Relaxed surfaces of PdSnTe (Pbca)

Miller indices refer to the conventional cell with roughly a = 6.6 Å, b = 6.7 Å, c = 13.1 Å. A slab's termination, or an adsorbate's site, needn't be the most stable one. Unless it was free, the lattice is the bulk crystal's, which may come from another functional.

A (001) slab with C added as an adsorbate (1 C, 8 Pd, 8 Sn and 8 Te atoms), relaxed in RPBE with the first 12 atoms held:
25
Lattice="6.7344 0 0 0 6.789 0 0 0 25.5797" pbc="T T F"
Te 0.873 3.107 5.96
Te 2.494 6.501 5.96
Pd 3.317 2.161 6.701
Pd 0.05 5.555 6.701
Sn 5.797 1.22 7.275
Sn 4.305 4.614 7.275
Sn 2.354 2.198 9.191
Sn 1.013 5.592 9.191
Pd 6.7 1.189 9.913
Pd 3.401 4.583 9.913
Te 4.213 0.317 10.563
Te 5.889 3.711 10.563
Te 0.899 0.286 12.465
Te 2.52 3.694 12.512
Pd 6.716 4.537 13.119
Pd 3.407 1.173 13.191
Sn 5.847 2.083 13.905
Sn 4.341 5.535 13.976
C 0.374 2.223 15.728
Sn 2.361 1.187 15.783
Sn 0.771 4.529 15.758
Pd 3.183 5.451 16.475
Pd 5.821 2.009 17.188
Te 5.581 6.173 17.449
Te 3.417 3.064 17.74

A (001) slab with C added as an adsorbate (1 C, 8 Pd, 8 Sn and 8 Te atoms), relaxed in RPBE with the first 12 atoms held:
25
Lattice="6.7344 0 0 0 6.789 0 0 0 25.5797" pbc="T T F"
Te 0.873 3.107 5.96
Te 2.494 6.501 5.96
Pd 3.317 2.161 6.701
Pd 0.05 5.555 6.701
Sn 5.797 1.22 7.275
Sn 4.305 4.614 7.275
Sn 2.354 2.198 9.191
Sn 1.013 5.592 9.191
Pd 6.7 1.189 9.913
Pd 3.401 4.583 9.913
Te 4.213 0.317 10.563
Te 5.889 3.711 10.563
Te 2.503 3.721 12.508
Te 0.847 0.319 12.56
Pd 3.371 1.188 13.148
Pd 6.719 4.554 13.136
Sn 4.346 5.555 13.874
Sn 5.756 2.158 13.991
Sn 2.357 1.026 15.685
Sn 0.628 4.547 15.812
Pd 3.311 5.352 16.324
Pd 6.693 1.916 16.522
C 5.382 5.165 16.791
Te 4.51 3.149 17.475
Te 5.742 6.696 18.215

A (001) slab with C added as an adsorbate (1 C, 8 Pd, 8 Sn and 8 Te atoms), relaxed in RPBE with the first 12 atoms held:
25
Lattice="6.7344 0 0 0 6.789 0 0 0 25.5797" pbc="T T F"
Te 0.873 3.107 5.96
Te 2.494 6.501 5.96
Pd 3.317 2.161 6.701
Pd 0.05 5.555 6.701
Sn 5.797 1.22 7.275
Sn 4.305 4.614 7.275
Sn 2.354 2.198 9.191
Sn 1.013 5.592 9.191
Pd 6.7 1.189 9.913
Pd 3.401 4.583 9.913
Te 4.213 0.317 10.563
Te 5.889 3.711 10.563
Te 2.497 3.759 12.447
Te 0.858 0.303 12.566
Pd 3.313 1.225 13.12
Pd 0.034 4.613 13.263
Sn 5.694 2.178 13.748
Sn 4.344 5.584 13.842
Sn 2.32 2.091 15.679
Sn 1.232 5.315 15.728
C 3.469 5.623 15.895
Pd 4.575 0.7 15.956
Pd 6.525 3.089 16.124
Te 4.162 4.022 17.17
Te 0.122 0.671 17.381

A (001) slab (8 Pd, 8 Sn and 8 Te atoms), relaxed in RPBE with the first 12 atoms held:
24
Lattice="6.7344 0 0 0 6.789 0 0 0 25.5797" pbc="T T F"
Te 0.873 3.107 5.96
Te 2.494 6.501 5.96
Pd 3.317 2.161 6.701
Pd 0.05 5.555 6.701
Sn 5.797 1.22 7.275
Sn 4.305 4.614 7.275
Sn 2.354 2.198 9.191
Sn 1.013 5.592 9.191
Pd 6.7 1.189 9.913
Pd 3.401 4.583 9.913
Te 4.213 0.317 10.563
Te 5.889 3.711 10.563
Te 0.844 0.322 12.525
Te 2.532 3.717 12.528
Pd 3.335 1.187 13.168
Pd 0.04 4.582 13.167
Sn 5.721 2.203 13.894
Sn 4.392 5.6 13.899
Sn 2.436 1.195 15.806
Sn 0.947 4.586 15.805
Pd 6.694 2.137 16.383
Pd 3.422 5.531 16.387
Te 4.25 3.083 17.123
Te 5.867 6.476 17.119

A (001) slab with CH3 added as an adsorbate (1 C, 3 H, 8 Pd, 8 Sn and 8 Te atoms), relaxed in RPBE with the first 12 atoms held:
28
Lattice="6.7344 0 0 0 6.789 0 0 0 25.5797" pbc="T T F"
Te 0.873 3.107 5.96
Te 2.494 6.501 5.96
Pd 3.317 2.161 6.701
Pd 0.05 5.555 6.701
Sn 5.797 1.22 7.275
Sn 4.305 4.614 7.275
Sn 2.354 2.198 9.191
Sn 1.013 5.592 9.191
Pd 6.7 1.189 9.913
Pd 3.401 4.583 9.913
Te 4.213 0.317 10.563
Te 5.889 3.711 10.563
Te 0.858 0.263 12.489
Te 2.527 3.687 12.497
Pd 3.347 1.157 13.155
Pd 0.028 4.536 13.178
Sn 5.766 2.119 13.815
Sn 4.371 5.555 13.878
Sn 2.316 1.023 15.699
Sn 0.886 4.501 15.808
Pd 6.656 2.026 16.407
Pd 3.361 5.452 16.432
Te 4.201 2.974 17.064
Te 5.82 6.373 17.205
C 3.861 2.749 19.219
H 2.795 2.91 19.406
H 4.163 1.733 19.496
H 4.471 3.5 19.73

A (001) slab with CH3 added as an adsorbate (1 C, 3 H, 8 Pd, 8 Sn and 8 Te atoms), relaxed in RPBE with the first 12 atoms held:
28
Lattice="6.7344 0 0 0 6.789 0 0 0 25.5797" pbc="T T F"
Te 0.873 3.107 5.96
Te 2.494 6.501 5.96
Pd 3.317 2.161 6.701
Pd 0.05 5.555 6.701
Sn 5.797 1.22 7.275
Sn 4.305 4.614 7.275
Sn 2.354 2.198 9.191
Sn 1.013 5.592 9.191
Pd 6.7 1.189 9.913
Pd 3.401 4.583 9.913
Te 4.213 0.317 10.563
Te 5.889 3.711 10.563
Te 0.824 0.346 12.534
Te 2.488 3.751 12.454
Pd 3.308 1.268 13.154
Pd 0.03 4.601 13.219
Sn 4.354 5.624 13.735
Sn 5.689 2.187 13.892
Sn 2.408 2.059 15.685
Sn 0.937 5.53 15.67
Pd 3.408 6.422 16.119
Pd 6.725 3.114 16.246
Te 5.804 0.596 16.915
Te 4.204 3.996 16.871
C 0.718 3.495 18.291
H 1.329 4.396 18.401
H 1.297 2.618 18.594
H 6.543 3.58 18.893
